Relaxed point defects in Cs2CrO4 (Pnma)

Each is one defect in a periodic cell, named by the atoms that it adds and removes. Nearby atoms may have rearranged, and its site needn't be the most stable one. Unless it was free, the lattice is the bulk crystal's, which may come from another functional.

One O vacancy (Cr12Cs24O47), relaxed in r2SCAN+U:
83
Lattice="-8.4496 -6.2953 0 -8.4496 -12.5906 -11.2213 16.8991 -6.2953 0" pbc="T T T"
O 1.719 -20.431 -10.558
O -6.719 -14.185 -10.553
O -6.697 -20.466 -10.543
O -12.334 -17.343 -10.264
Cr -10.697 -17.326 -10.334
O -3.897 -17.288 -10.268
Cr -2.26 -17.291 -10.334
Cr 6.208 -17.317 -10.26
Cs -15.469 -17.312 -10.184
Cs -7.016 -17.326 -10.233
Cs 1.415 -17.296 -10.23
O 4.57 -17.301 -10.192
O -10.1 -18.663 -9.587
O -1.684 -18.642 -9.595
O -10.13 -15.972 -9.595
O -1.673 -15.95 -9.587
O 6.778 -18.666 -9.513
O 6.8 -15.978 -9.51
Cs -4.104 -20.455 -9.032
Cs 4.301 -20.499 -9.01
Cs -4.132 -14.132 -9.018
Cs 0.088 -20.323 -7.828
Cs -8.34 -14.3 -7.833
Cs 0.115 -14.162 -7.801
O 2.57 -18.614 -7.25
O -5.832 -16.009 -7.253
O -6.089 -12.449 -7.349
O -6.103 -9.578 -7.346
O 2.555 -15.93 -7.226
O 2.596 -12.402 -7.226
Cs -2.801 -17.305 -6.604
O 0.33 -17.293 -6.588
Cs 5.52 -17.314 -6.594
Cs -2.662 -11.021 -6.591
O 0.38 -11.031 -6.588
Cr 1.966 -17.282 -6.5
Cr -6.173 -11.015 -6.54
Cr 2.019 -11.045 -6.502
O -2.473 -14.163 -6.264
O 5.95 -14.187 -6.28
O -10.94 -14.142 -6.289
O -5.916 -11.014 -4.898
O 2.499 -11.033 -4.926
O 10.903 -10.999 -4.927
Cr -1.972 -14.173 -4.694
Cr 6.455 -14.193 -4.711
O 8.093 -14.197 -4.656
Cr -1.982 -7.831 -4.721
O -0.343 -7.812 -4.672
O -0.334 -14.186 -4.634
Cs 2.799 -14.161 -4.578
Cs -5.683 -7.889 -4.623
Cs 2.789 -7.852 -4.629
O 5.879 -15.546 -3.977
O 5.879 -12.851 -3.956
O -2.539 -9.176 -3.961
O 5.888 -9.222 -3.953
O -2.567 -6.481 -3.988
O -2.536 -12.824 -3.946
Cs -0.106 -11.008 -3.41
Cs 8.316 -11.025 -3.397
Cs -0.087 -4.721 -3.388
Cs 4.118 -11.009 -2.168
Cs -4.372 -4.733 -2.18
Cs 4.1 -4.716 -2.222
O 10.112 -6.504 -1.653
O 1.65 -9.221 -1.633
O 10.087 -9.197 -1.645
O -6.827 -6.535 -1.64
O 1.649 -6.528 -1.631
O 1.647 -2.931 -1.644
O -4.59 -7.858 -0.98
Cs -1.442 -7.87 -1.009
O 3.875 -7.877 -0.974
Cs 7.019 -7.87 -0.982
O 12.316 -7.87 -0.96
Cs 15.458 -7.864 -0.979
Cr -6.227 -7.876 -0.903
Cr 2.238 -7.874 -0.896
Cr 10.677 -7.855 -0.902
O -1.753 -4.732 -0.684
O 6.692 -4.701 -0.682
O 6.704 -11.023 -0.61
